Relaxed structures from a DFT study of a neutral Ge atom on In's site in H-covered InP(001)-2×2

They can include metastable forms and reference structures, such as a clean host or a free molecule. Learned potentials proposed many of the starting structures, and made any amorphous part.

A slab (GeH16In55P64, net moment 1 μB), relaxed in r2SCAN+rVV10 with the first 28 atoms held:
136
Lattice="11.7716 0 0 0 11.7716 0 0 0 35" pbc="T T F"
H 0.703 0.703 6
H 6.588 0.703 6
H 2.24 2.24 6
H 8.126 2.24 6
H 5.183 5.183 6
H 11.069 5.183 6
H 0.703 6.588 6
H 6.588 6.588 6
H 2.24 8.126 6
H 8.126 8.126 6
H 5.183 11.069 6
H 11.069 11.069 6
P 1.472 1.472 6.929
P 7.357 1.472 6.929
P 4.414 4.414 6.929
P 10.3 4.414 6.929
P 1.472 7.357 6.929
P 7.357 7.357 6.929
P 4.414 10.3 6.929
P 10.3 10.3 6.929
In 2.943 0 8.4
In 8.829 0 8.4
In 0 2.943 8.4
In 5.886 2.943 8.4
In 2.943 5.886 8.4
In 8.829 5.886 8.4
In 0 8.829 8.4
In 5.886 8.829 8.4
P 4.409 1.506 9.873
P 10.289 1.512 9.872
P 1.506 4.409 9.873
P 7.398 4.403 9.872
P 4.403 7.398 9.873
P 10.295 7.392 9.872
P 1.512 10.289 9.872
P 7.392 10.295 9.872
In 0.032 0.032 11.302
In 5.918 0.032 11.321
In 0.032 5.918 11.321
In 5.918 5.917 11.303
In 3.01 3.01 11.372
In 8.895 3.01 11.389
In 3.009 8.896 11.389
In 8.895 8.895 11.372
P 1.508 1.508 12.781
P 7.395 1.508 12.809
P 4.477 4.474 12.828
P 1.508 7.396 12.809
P 7.394 7.394 12.781
P 10.362 10.361 12.826
P 10.361 4.476 12.853
P 4.475 10.362 12.853
In 8.877 0.047 14.29
In 2.971 0.067 14.289
In 0.064 2.97 14.288
In 5.934 2.987 14.291
In 2.99 5.934 14.287
In 8.857 5.952 14.289
In 0.045 8.876 14.291
In 5.95 8.856 14.288
P 4.442 1.536 15.764
P 10.363 1.504 15.762
P 1.538 4.443 15.756
P 7.392 4.474 15.761
P 4.474 7.391 15.76
P 10.325 7.424 15.763
P 7.425 10.325 15.758
P 1.503 10.363 15.759
In 5.931 0.038 17.184
In 8.884 2.996 17.194
In 0.045 5.929 17.182
In 2.991 8.882 17.19
In 0.047 0.046 17.275
In 2.993 2.998 17.277
In 5.929 5.927 17.269
In 8.875 8.879 17.283
P 7.399 1.521 18.633
P 1.516 7.404 18.636
P 10.359 4.461 18.652
P 4.466 10.341 18.651
P 1.522 1.523 18.759
P 4.456 4.47 18.77
P 7.399 7.397 18.759
P 10.348 10.35 18.766
In 3.043 0.021 20.168
In 8.835 0.1 20.168
In 5.966 2.946 20.168
In 0.022 3.033 20.188
In 8.915 5.892 20.17
In 2.946 5.989 20.181
In 0.083 8.828 20.172
In 5.88 8.89 20.184
P 10.276 1.598 21.644
P 7.471 4.385 21.633
P 10.412 7.329 21.648
P 1.595 10.282 21.619
P 7.327 10.416 21.615
P 4.538 1.452 21.658
P 1.466 4.542 21.666
P 4.382 7.462 21.688
In 0.053 0.041 22.903
In 5.944 5.904 22.948
In 8.864 8.889 22.908
In 3.007 2.998 22.952
In 5.97 0.047 23.287
In 8.842 2.977 23.292
In 0.036 5.926 23.3
In 2.969 8.915 23.299
P 1.485 1.549 24.309
P 7.377 7.434 24.313
P 10.355 10.343 24.3
P 4.491 4.437 24.419
P 10.301 4.475 24.848
P 1.483 7.44 24.836
P 4.449 10.391 24.846
P 7.373 1.538 24.85
In 9.12 0 25.99
In 2.932 0.375 26.021
In 0.061 2.753 26.033
In 3.192 5.931 26.047
In 8.758 6.198 26.039
In 5.981 8.671 26.036
Ge 5.633 3.207 26.069
In 11.547 8.968 26.057
P 2.193 3.785 27.188
P 6.502 5.259 27.152
P 8.145 9.624 27.192
P 0.778 11.14 27.204
P 3.844 2.328 27.464
P 10.956 0.896 27.556
P 5.024 6.864 27.58
P 9.68 8.046 27.572
H 1.904 4.113 28.535
H 6.762 4.778 28.458
H 7.809 9.967 28.524
H 1.098 10.811 28.543

A slab (GeH16In55P64), relaxed in r2SCAN+rVV10 with the first 28 atoms held:
136
Lattice="11.7716 0 0 0 11.7716 0 0 0 35" pbc="T T F"
H 0.703 0.703 6
H 6.588 0.703 6
H 2.24 2.24 6
H 8.126 2.24 6
H 5.183 5.183 6
H 11.069 5.183 6
H 0.703 6.588 6
H 6.588 6.588 6
H 2.24 8.126 6
H 8.126 8.126 6
H 5.183 11.069 6
H 11.069 11.069 6
P 1.472 1.472 6.929
P 7.357 1.472 6.929
P 4.414 4.414 6.929
P 10.3 4.414 6.929
P 1.472 7.357 6.929
P 7.357 7.357 6.929
P 4.414 10.3 6.929
P 10.3 10.3 6.929
In 2.943 0 8.4
In 8.829 0 8.4
In 0 2.943 8.4
In 5.886 2.943 8.4
In 2.943 5.886 8.4
In 8.829 5.886 8.4
In 0 8.829 8.4
In 5.886 8.829 8.4
P 4.408 1.507 9.872
P 10.29 1.511 9.873
P 1.507 4.407 9.871
P 7.395 4.406 9.874
P 4.406 7.395 9.874
P 10.293 7.393 9.872
P 1.511 10.29 9.873
P 7.393 10.293 9.871
In 0.032 0.032 11.308
In 5.918 0.032 11.316
In 0.032 5.918 11.316
In 5.918 5.918 11.313
In 3.008 3.008 11.374
In 8.894 3.011 11.385
In 3.011 8.894 11.385
In 8.896 8.896 11.374
P 1.508 1.508 12.79
P 7.394 1.508 12.801
P 4.472 4.472 12.836
P 10.362 4.476 12.845
P 1.508 7.393 12.801
P 7.397 7.398 12.792
P 4.476 10.361 12.845
P 10.361 10.361 12.834
In 2.976 0.059 14.289
In 8.871 0.053 14.289
In 0.058 2.975 14.289
In 5.931 2.977 14.29
In 2.979 5.933 14.291
In 8.869 5.951 14.29
In 0.052 8.87 14.289
In 5.95 8.867 14.291
P 7.395 4.47 15.748
P 4.447 1.523 15.771
P 10.357 1.507 15.765
P 1.522 4.447 15.768
P 4.47 7.394 15.753
P 10.342 7.418 15.771
P 7.418 10.343 15.768
P 1.508 10.357 15.761
In 5.931 0.043 17.223
In 8.874 2.997 17.195
In 0.045 5.929 17.223
In 5.932 5.928 17.245
In 2.994 8.877 17.195
In 0.046 0.042 17.268
In 2.98 2.983 17.265
In 8.888 8.891 17.265
P 7.399 1.546 18.674
P 4.462 4.46 18.733
P 10.319 4.466 18.681
P 1.545 7.4 18.674
P 7.406 7.404 18.726
P 4.465 10.321 18.681
P 1.515 1.514 18.759
P 10.352 10.351 18.766
In 3.029 0.013 20.179
In 8.845 0.095 20.177
In 0.002 3.017 20.177
In 5.935 2.974 20.188
In 2.986 5.946 20.185
In 8.888 5.934 20.188
In 0.084 8.833 20.179
In 5.923 8.876 20.185
P 1.446 4.537 21.629
P 1.61 10.255 21.64
P 7.329 10.42 21.629
P 4.541 1.442 21.658
P 10.252 1.613 21.662
P 7.361 4.504 21.71
P 10.424 7.325 21.658
P 4.501 7.365 21.733
In 0.053 0.04 22.921
In 3.01 3.024 22.896
Ge 5.939 5.926 22.946
In 8.843 8.856 22.896
In 5.95 0.03 23.305
In 8.837 3.029 23.313
In 0.063 5.915 23.305
In 2.999 8.867 23.317
P 4.561 4.56 24.238
P 7.306 7.305 24.236
P 1.537 1.539 24.302
P 10.327 10.329 24.303
P 7.411 1.516 24.849
P 10.349 4.454 24.849
P 1.519 7.404 24.851
P 4.462 10.347 24.851
In 2.924 0.298 26.037
In 0.111 2.733 26.043
In 5.733 3.085 26.019
In 3.266 5.908 26.024
In 8.779 6.133 26.018
In 5.957 8.599 26.024
In 11.568 8.941 26.038
In 9.132 11.754 26.044
P 2.295 3.738 27.128
P 8.127 9.57 27.128
P 6.643 5.222 27.225
P 0.771 11.095 27.198
P 3.863 2.184 27.495
P 9.681 8.002 27.495
P 10.98 0.886 27.57
P 5.081 6.784 27.593
H 2.004 4.133 28.457
H 7.732 9.861 28.457
H 1.113 10.752 28.529
H 6.993 4.873 28.551

A slab (GeH16In55P64, net moment 0.9 μB), relaxed in r2SCAN+rVV10 with the first 28 atoms held:
136
Lattice="11.7716 0 0 0 11.7716 0 0 0 35" pbc="T T F"
H 0.703 0.703 6
H 6.588 0.703 6
H 2.24 2.24 6
H 8.126 2.24 6
H 5.183 5.183 6
H 11.069 5.183 6
H 0.703 6.588 6
H 6.588 6.588 6
H 2.24 8.126 6
H 8.126 8.126 6
H 5.183 11.069 6
H 11.069 11.069 6
P 1.472 1.472 6.929
P 7.357 1.472 6.929
P 4.414 4.414 6.929
P 10.3 4.414 6.929
P 1.472 7.357 6.929
P 7.357 7.357 6.929
P 4.414 10.3 6.929
P 10.3 10.3 6.929
In 2.943 0 8.4
In 8.829 0 8.4
In 0 2.943 8.4
In 5.886 2.943 8.4
In 2.943 5.886 8.4
In 8.829 5.886 8.4
In 0 8.829 8.4
In 5.886 8.829 8.4
P 4.408 1.506 9.872
P 10.289 1.511 9.872
P 1.506 4.408 9.872
P 7.396 4.404 9.873
P 4.405 7.396 9.873
P 10.294 7.392 9.872
P 1.511 10.289 9.872
P 7.392 10.294 9.872
In 0.032 0.032 11.305
In 5.918 0.031 11.319
In 0.032 5.917 11.319
In 5.918 5.917 11.309
In 3.008 3.008 11.373
In 8.894 3.009 11.386
In 3.01 8.894 11.386
In 8.895 8.895 11.373
P 1.508 1.508 12.787
P 7.395 1.507 12.805
P 4.473 4.473 12.831
P 10.361 4.474 12.848
P 1.508 7.394 12.805
P 7.396 7.396 12.787
P 4.475 10.361 12.849
P 10.361 10.361 12.83
In 8.873 0.049 14.29
In 2.974 0.062 14.289
In 0.061 2.972 14.289
In 5.931 2.981 14.289
In 2.983 5.932 14.289
In 8.865 5.951 14.289
In 0.048 8.871 14.289
In 5.95 8.863 14.289
P 4.445 1.528 15.768
P 10.359 1.505 15.764
P 1.528 4.445 15.765
P 7.392 4.472 15.752
P 4.473 7.391 15.756
P 10.336 7.419 15.768
P 7.419 10.336 15.765
P 1.505 10.358 15.76
In 5.931 0.043 17.208
In 8.875 2.995 17.192
In 0.045 5.928 17.208
In 2.993 8.877 17.192
In 0.046 0.042 17.271
In 2.986 2.988 17.269
In 5.932 5.927 17.256
In 8.882 8.884 17.269
P 7.4 1.538 18.662
P 10.327 4.465 18.669
P 1.537 7.399 18.661
P 7.403 7.401 18.743
P 4.465 10.327 18.668
P 1.518 1.517 18.757
P 4.463 4.461 18.75
P 10.348 10.346 18.764
In 3.031 0.012 20.173
In 8.842 0.094 20.171
In 0.002 3.019 20.171
In 5.954 2.967 20.187
In 8.894 5.913 20.188
In 2.98 5.965 20.186
In 0.084 8.83 20.173
In 5.902 8.882 20.186
P 1.446 4.539 21.626
P 1.604 10.261 21.627
P 7.326 10.419 21.626
P 4.543 1.441 21.653
P 10.258 1.606 21.65
P 7.389 4.475 21.713
P 10.423 7.322 21.653
P 4.475 7.389 21.736
In 0.052 0.04 22.897
In 3.014 3.028 22.892
Ge 5.94 5.924 22.909
In 8.837 8.85 22.892
In 5.948 0.029 23.299
In 8.852 3.012 23.3
In 0.062 5.915 23.299
In 2.985 8.879 23.301
P 4.567 4.561 24.226
P 7.303 7.297 24.226
P 1.536 1.536 24.288
P 10.328 10.328 24.289
P 7.412 1.514 24.846
P 10.349 4.451 24.846
P 1.518 7.405 24.847
P 4.458 10.346 24.847
In 2.923 0.305 26.025
In 0.119 2.73 26.029
In 5.72 3.083 26.005
In 3.268 5.898 26.007
In 8.781 6.144 26.005
In 5.965 8.595 26.007
In 11.559 8.941 26.026
In 9.134 11.745 26.03
P 2.296 3.732 27.132
P 8.132 9.568 27.132
P 6.644 5.22 27.209
P 0.77 11.094 27.186
P 3.856 2.182 27.501
P 9.681 8.007 27.502
P 10.981 0.883 27.556
P 5.084 6.779 27.577
H 2.002 4.125 28.46
H 6.989 4.875 28.538
H 7.739 9.862 28.46
H 1.111 10.754 28.517

A slab (GeH16In55P64, net moment 1 μB), relaxed in r2SCAN+rVV10 with the first 28 atoms held:
136
Lattice="11.7716 0 0 0 11.7716 0 0 0 35" pbc="T T F"
H 0.703 0.703 6
H 6.588 0.703 6
H 2.24 2.24 6
H 8.126 2.24 6
H 5.183 5.183 6
H 11.069 5.183 6
H 0.703 6.588 6
H 6.588 6.588 6
H 2.24 8.126 6
H 8.126 8.126 6
H 5.183 11.069 6
H 11.069 11.069 6
P 1.472 1.472 6.929
P 7.357 1.472 6.929
P 4.414 4.414 6.929
P 10.3 4.414 6.929
P 1.472 7.357 6.929
P 7.357 7.357 6.929
P 4.414 10.3 6.929
P 10.3 10.3 6.929
In 2.943 0 8.4
In 8.829 0 8.4
In 0 2.943 8.4
In 5.886 2.943 8.4
In 2.943 5.886 8.4
In 8.829 5.886 8.4
In 0 8.829 8.4
In 5.886 8.829 8.4
P 4.41 1.505 9.872
P 10.288 1.512 9.873
P 1.505 4.41 9.872
P 7.398 4.402 9.872
P 4.402 7.398 9.873
P 10.296 7.391 9.872
P 1.512 10.288 9.872
P 7.391 10.295 9.872
In 0.032 0.032 11.301
In 5.918 0.032 11.323
In 0.033 5.918 11.323
In 5.918 5.917 11.301
In 3.009 3.01 11.37
In 8.895 3.009 11.391
In 3.01 8.895 11.391
In 8.895 8.895 11.37
P 1.509 1.508 12.78
P 7.394 1.508 12.812
P 4.475 4.476 12.824
P 1.509 7.395 12.812
P 7.394 7.394 12.78
P 10.361 10.361 12.824
P 10.362 4.476 12.854
P 4.476 10.361 12.855
In 8.877 0.043 14.289
In 2.97 0.068 14.289
In 0.068 2.97 14.288
In 5.928 2.989 14.289
In 2.993 5.931 14.29
In 8.858 5.954 14.288
In 0.044 8.877 14.289
In 5.952 8.855 14.289
P 4.437 1.541 15.764
P 10.364 1.501 15.759
P 1.543 4.439 15.761
P 7.386 4.479 15.755
P 4.479 7.387 15.763
P 10.325 7.427 15.764
P 7.427 10.321 15.761
P 1.501 10.365 15.759
In 5.93 0.041 17.175
In 8.878 2.995 17.177
In 0.049 5.931 17.176
In 2.992 8.881 17.183
In 0.045 0.045 17.278
In 2.992 2.995 17.294
In 5.934 5.928 17.279
In 8.878 8.877 17.293
P 7.405 1.52 18.624
P 10.347 4.462 18.632
P 1.52 7.405 18.631
P 4.463 10.348 18.637
P 1.508 1.52 18.775
P 4.472 4.462 18.782
P 7.406 7.392 18.777
P 10.348 10.356 18.779
In 3.036 0.008 20.17
In 8.829 0.11 20.176
In 5.986 2.931 20.18
In 11.757 3.037 20.181
In 8.934 5.881 20.185
In 2.954 5.989 20.173
In 0.091 8.828 20.171
In 5.882 8.91 20.171
P 4.535 1.444 21.65
P 1.439 4.544 21.627
P 1.587 10.281 21.632
P 7.326 10.425 21.623
P 10.219 1.644 21.691
P 7.536 4.327 21.673
P 10.426 7.33 21.653
P 4.399 7.47 21.659
In 0.04 0.06 22.906
In 2.981 3.004 22.9
In 5.968 5.905 22.909
In 8.868 8.889 22.901
In 5.956 0.048 23.29
Ge 8.874 3.006 23.268
In 0.051 5.915 23.301
In 2.981 8.892 23.297
P 1.52 1.525 24.296
P 4.457 4.47 24.294
P 7.407 7.41 24.298
P 10.351 10.348 24.294
P 7.453 1.578 24.783
P 10.303 4.429 24.81
P 1.515 7.404 24.856
P 4.471 10.359 24.851
In 2.923 0.311 26.028
In 0.113 2.742 26.022
In 5.688 3.07 26.01
In 3.25 5.869 26.034
In 8.811 6.195 26.027
In 6.005 8.625 26.03
In 11.563 8.954 26.033
In 9.139 11.769 26.007
P 2.279 3.71 27.19
P 6.656 5.22 27.191
P 8.157 9.614 27.183
P 0.766 11.111 27.194
P 3.845 2.153 27.55
P 10.975 0.899 27.554
P 5.097 6.78 27.56
P 9.713 8.051 27.559
H 1.95 4.043 28.526
H 6.985 4.879 28.525
H 7.82 9.95 28.516
H 1.096 10.779 28.529

A slab (GeH16In55P64, net moment 1 μB), relaxed in r2SCAN+rVV10 with the first 28 atoms held:
136
Lattice="11.7716 0 0 0 11.7716 0 0 0 35" pbc="T T F"
H 0.703 0.703 6
H 6.588 0.703 6
H 2.24 2.24 6
H 8.126 2.24 6
H 5.183 5.183 6
H 11.069 5.183 6
H 0.703 6.588 6
H 6.588 6.588 6
H 2.24 8.126 6
H 8.126 8.126 6
H 5.183 11.069 6
H 11.069 11.069 6
P 1.472 1.472 6.929
P 7.357 1.472 6.929
P 4.414 4.414 6.929
P 10.3 4.414 6.929
P 1.472 7.357 6.929
P 7.357 7.357 6.929
P 4.414 10.3 6.929
P 10.3 10.3 6.929
In 2.943 0 8.4
In 8.829 0 8.4
In 0 2.943 8.4
In 5.886 2.943 8.4
In 2.943 5.886 8.4
In 8.829 5.886 8.4
In 0 8.829 8.4
In 5.886 8.829 8.4
P 4.407 1.506 9.873
P 10.289 1.511 9.872
P 1.505 4.409 9.872
P 7.397 4.404 9.873
P 4.403 7.398 9.872
P 10.295 7.391 9.873
P 1.512 10.288 9.873
P 7.392 10.294 9.872
In 0.032 0.032 11.303
In 5.918 0.032 11.319
In 0.032 5.916 11.322
In 5.92 5.922 11.304
In 3.004 3.007 11.373
In 8.896 3.01 11.388
In 3.01 8.895 11.389
In 8.895 8.895 11.372
P 1.501 1.509 12.788
P 7.398 1.505 12.806
P 4.476 4.474 12.821
P 1.51 7.392 12.808
P 7.392 7.401 12.788
P 10.36 10.361 12.827
P 10.362 4.473 12.853
P 4.477 10.362 12.852
In 8.877 0.046 14.293
In 2.97 0.063 14.285
In 0.053 2.966 14.303
In 5.933 2.986 14.279
In 2.993 5.929 14.285
In 8.859 5.951 14.285
In 0.046 8.873 14.285
In 5.953 8.868 14.301
P 4.444 1.537 15.755
P 10.343 1.502 15.784
P 1.548 4.433 15.758
P 7.389 4.471 15.751
P 4.481 7.382 15.758
P 10.327 7.422 15.758
P 7.425 10.344 15.781
P 1.503 10.36 15.755
In 5.925 0.065 17.203
In 8.853 2.998 17.21
In 0.051 5.924 17.169
In 2.993 8.873 17.178
In 0.046 0.036 17.275
In 3.005 2.988 17.283
In 5.936 5.919 17.27
In 8.883 8.879 17.282
P 10.363 4.449 18.631
P 1.529 7.388 18.623
P 4.473 10.332 18.632
P 7.337 1.581 18.72
P 1.532 1.506 18.756
P 4.518 4.412 18.795
P 7.411 7.389 18.755
P 10.345 10.351 18.771
In 3.07 0.013 20.16
In 8.829 0.101 20.183
Ge 5.964 2.94 20.156
In 0.013 3.013 20.164
In 8.916 5.859 20.157
In 2.968 5.964 20.155
In 0.093 8.812 20.162
In 5.893 8.895 20.164
P 7.435 4.274 21.542
P 4.642 1.478 21.576
P 10.295 1.574 21.646
P 1.466 4.516 21.614
P 10.432 7.289 21.635
P 4.401 7.454 21.641
P 1.629 10.254 21.609
P 7.344 10.395 21.621
In 0.084 0.011 22.894
In 3.03 2.981 22.87
In 5.95 5.866 22.866
In 8.885 8.849 22.895
In 5.968 0.014 23.282
In 8.869 2.971 23.275
In 0.077 5.892 23.286
In 2.996 8.867 23.289
P 1.575 1.487 24.266
P 4.485 4.43 24.298
P 7.427 7.338 24.264
P 10.371 10.315 24.282
P 7.425 1.49 24.843
P 10.366 4.428 24.832
P 1.542 7.373 24.841
P 4.488 10.316 24.84
In 2.951 0.272 26.023
In 0.156 2.702 25.996
In 5.7 3.027 26.029
In 3.27 5.834 26.029
In 8.832 6.154 26.019
In 6.025 8.567 26
In 11.584 8.915 26.017
In 9.158 11.717 26.016
P 2.299 3.674 27.184
P 6.68 5.177 27.189
P 8.176 9.557 27.164
P 0.793 11.069 27.177
P 11.01 0.863 27.531
P 9.738 8.004 27.543
P 3.858 2.116 27.557
P 5.122 6.737 27.553
H 1.951 4.002 28.517
H 7.016 4.843 28.523
H 7.824 9.884 28.495
H 1.125 10.739 28.512

A slab (GeH16In55P64, net moment 1 μB), relaxed in r2SCAN+rVV10 with the first 28 atoms held:
136
Lattice="11.7716 0 0 0 11.7716 0 0 0 35" pbc="T T F"
H 0.703 0.703 6
H 6.588 0.703 6
H 2.24 2.24 6
H 8.126 2.24 6
H 5.183 5.183 6
H 11.069 5.183 6
H 0.703 6.588 6
H 6.588 6.588 6
H 2.24 8.126 6
H 8.126 8.126 6
H 5.183 11.069 6
H 11.069 11.069 6
P 1.472 1.472 6.929
P 7.357 1.472 6.929
P 4.414 4.414 6.929
P 10.3 4.414 6.929
P 1.472 7.357 6.929
P 7.357 7.357 6.929
P 4.414 10.3 6.929
P 10.3 10.3 6.929
In 2.943 0 8.4
In 8.829 0 8.4
In 0 2.943 8.4
In 5.886 2.943 8.4
In 2.943 5.886 8.4
In 8.829 5.886 8.4
In 0 8.829 8.4
In 5.886 8.829 8.4
P 4.411 1.503 9.874
P 10.287 1.513 9.873
P 1.503 4.411 9.874
P 7.399 4.401 9.87
P 4.401 7.399 9.871
P 10.298 7.39 9.874
P 1.513 10.287 9.872
P 7.39 10.298 9.874
In 0.032 0.031 11.298
In 5.918 0.032 11.333
In 0.032 5.918 11.333
In 5.918 5.917 11.294
In 3.007 3.008 11.367
In 8.894 3.01 11.391
In 3.01 8.895 11.391
In 8.896 8.896 11.367
P 1.507 1.507 12.778
P 7.391 1.521 12.82
P 4.477 4.477 12.817
P 1.52 7.391 12.819
P 7.392 7.392 12.774
P 10.362 10.361 12.822
P 10.349 4.478 12.863
P 4.479 10.349 12.863
In 2.97 0.062 14.283
In 8.879 0.05 14.284
In 0.061 2.968 14.283
In 5.925 3.007 14.299
In 3.008 5.926 14.298
In 8.84 5.959 14.298
In 5.957 8.839 14.297
In 0.049 8.877 14.283
P 1.54 4.439 15.749
P 7.426 10.325 15.749
P 4.44 1.539 15.753
P 10.353 1.512 15.758
P 7.329 4.536 15.81
P 4.535 7.329 15.812
P 10.326 7.425 15.753
P 1.512 10.353 15.754
In 5.931 0.042 17.166
In 8.861 3.009 17.18
In 0.046 5.927 17.166
In 3.006 8.864 17.18
In 0.046 0.043 17.265
In 3.008 3.009 17.27
Ge 5.932 5.93 17.257
In 8.862 8.864 17.27
P 7.403 1.515 18.617
P 10.35 4.462 18.624
P 1.516 7.402 18.616
P 4.463 10.349 18.623
P 1.528 1.526 18.747
P 4.526 4.524 18.694
P 7.341 7.339 18.688
P 10.34 10.338 18.754
In 5.98 2.954 20.142
In 8.908 5.887 20.143
In 2.968 5.991 20.142
In 5.877 8.894 20.142
In 3.039 0.013 20.159
In 8.836 0.094 20.158
In 0.003 3.026 20.159
In 0.084 8.823 20.158
P 4.542 1.455 21.625
P 10.272 1.593 21.636
P 7.48 4.384 21.616
P 1.456 4.541 21.598
P 10.41 7.323 21.624
P 4.387 7.477 21.642
P 1.596 10.269 21.611
P 7.324 10.409 21.598
In 0.056 0.036 22.893
In 2.984 3 22.89
In 5.942 5.922 22.901
In 8.865 8.882 22.89
In 5.946 0.031 23.272
In 8.865 3 23.287
In 0.061 5.918 23.272
In 2.976 8.89 23.287
P 1.521 1.519 24.284
P 4.461 4.459 24.292
P 7.406 7.404 24.291
P 10.346 10.344 24.285
P 7.403 1.514 24.838
P 10.351 4.461 24.839
P 1.517 7.401 24.839
P 4.464 10.348 24.839
In 2.921 0.304 26.019
In 0.119 2.73 26.019
In 5.677 3.057 26.023
In 3.247 5.862 26.024
In 8.807 6.188 26.023
In 6.003 8.616 26.024
In 11.561 8.944 26.019
In 9.134 11.746 26.019
P 2.271 3.706 27.187
P 6.653 5.212 27.188
P 8.158 9.593 27.186
P 0.767 11.098 27.183
P 10.979 0.886 27.549
P 3.831 2.146 27.552
P 5.092 6.772 27.554
P 9.719 8.033 27.552
H 1.936 4.038 28.522
H 6.986 4.878 28.523
H 7.827 9.928 28.522
H 1.101 10.764 28.517

A slab (GeH16In55P64, net moment 1 μB), relaxed in r2SCAN+rVV10 with the first 28 atoms held:
136
Lattice="11.7716 0 0 0 11.7716 0 0 0 35" pbc="T T F"
H 0.703 0.703 6
H 6.588 0.703 6
H 2.24 2.24 6
H 8.126 2.24 6
H 5.183 5.183 6
H 11.069 5.183 6
H 0.703 6.588 6
H 6.588 6.588 6
H 2.24 8.126 6
H 8.126 8.126 6
H 5.183 11.069 6
H 11.069 11.069 6
P 1.472 1.472 6.929
P 7.357 1.472 6.929
P 4.414 4.414 6.929
P 10.3 4.414 6.929
P 1.472 7.357 6.929
P 7.357 7.357 6.929
P 4.414 10.3 6.929
P 10.3 10.3 6.929
In 2.943 0 8.4
In 8.829 0 8.4
In 0 2.943 8.4
In 5.886 2.943 8.4
In 2.943 5.886 8.4
In 8.829 5.886 8.4
In 0 8.829 8.4
In 5.886 8.829 8.4
P 4.407 1.507 9.874
P 10.289 1.511 9.871
P 1.509 4.407 9.874
P 7.397 4.403 9.87
P 4.404 7.397 9.873
P 10.293 7.394 9.874
P 1.511 10.289 9.872
P 7.393 10.293 9.874
In 0.031 0.032 11.302
In 5.917 0.031 11.318
In 0.033 5.919 11.318
In 5.918 5.917 11.303
In 3.01 3.009 11.381
In 8.895 3.01 11.383
In 3.009 8.895 11.387
In 8.895 8.895 11.381
P 1.496 1.511 12.788
P 7.396 1.51 12.804
P 4.489 4.472 12.834
P 10.36 4.474 12.848
P 1.508 7.394 12.806
P 7.397 7.382 12.789
P 4.475 10.361 12.85
P 10.358 10.374 12.833
In 2.967 0.065 14.282
In 8.873 0.064 14.299
In 0.048 2.972 14.298
In 5.948 2.985 14.3
In 2.994 5.933 14.282
In 8.859 5.935 14.299
In 0.045 8.878 14.282
In 5.949 8.852 14.282
P 1.539 4.438 15.748
P 7.426 10.325 15.749
P 4.439 1.54 15.752
P 10.309 1.558 15.814
P 7.443 4.422 15.812
P 4.483 7.381 15.754
P 10.323 7.426 15.752
P 1.495 10.369 15.75
In 5.947 0.06 17.162
Ge 8.875 2.991 17.17
In 0.026 5.91 17.16
In 2.99 8.879 17.171
In 0.036 0.052 17.267
In 2.99 2.994 17.272
In 5.94 5.919 17.268
In 8.876 8.88 17.272
P 7.465 1.582 18.553
P 10.281 4.398 18.558
P 1.505 7.392 18.608
P 4.471 10.358 18.615
P 1.517 1.517 18.749
P 7.401 7.404 18.75
P 4.461 4.463 18.756
P 10.347 10.348 18.756
In 8.84 0.118 20.137
In 5.99 2.943 20.137
In 11.747 3.02 20.136
In 8.916 5.875 20.136
In 3.042 0.006 20.155
In 2.942 5.986 20.154
In 0.088 8.817 20.154
In 5.879 8.918 20.155
P 4.551 1.444 21.62
P 10.267 1.595 21.638
P 7.48 4.382 21.613
P 1.423 4.535 21.592
P 10.418 7.312 21.619
P 4.381 7.481 21.633
P 1.595 10.267 21.607
P 7.328 10.44 21.594
In 0.056 0.034 22.889
In 2.978 2.999 22.867
In 5.937 5.924 22.889
In 8.865 8.885 22.867
In 5.945 0.034 23.277
In 8.86 3.003 23.286
In 0.056 5.916 23.276
In 2.975 8.889 23.282
P 1.522 1.52 24.275
P 4.452 4.46 24.275
P 7.403 7.411 24.274
P 10.343 10.34 24.276
P 7.401 1.517 24.838
P 10.346 4.462 24.838
P 1.514 7.402 24.835
P 4.461 10.348 24.836
In 2.917 0.306 26.013
In 0.118 2.729 26.011
In 5.668 3.061 26.01
In 3.245 5.861 26.013
In 8.801 6.194 26.01
In 6.001 8.617 26.013
In 11.557 8.944 26.013
In 9.133 11.744 26.011
P 2.269 3.708 27.179
P 6.648 5.214 27.173
P 8.154 9.594 27.179
P 0.764 11.098 27.176
P 10.976 0.886 27.54
P 3.829 2.149 27.545
P 5.09 6.772 27.543
P 9.714 8.033 27.545
H 1.934 4.04 28.513
H 6.984 4.879 28.507
H 7.822 9.928 28.513
H 1.097 10.766 28.511
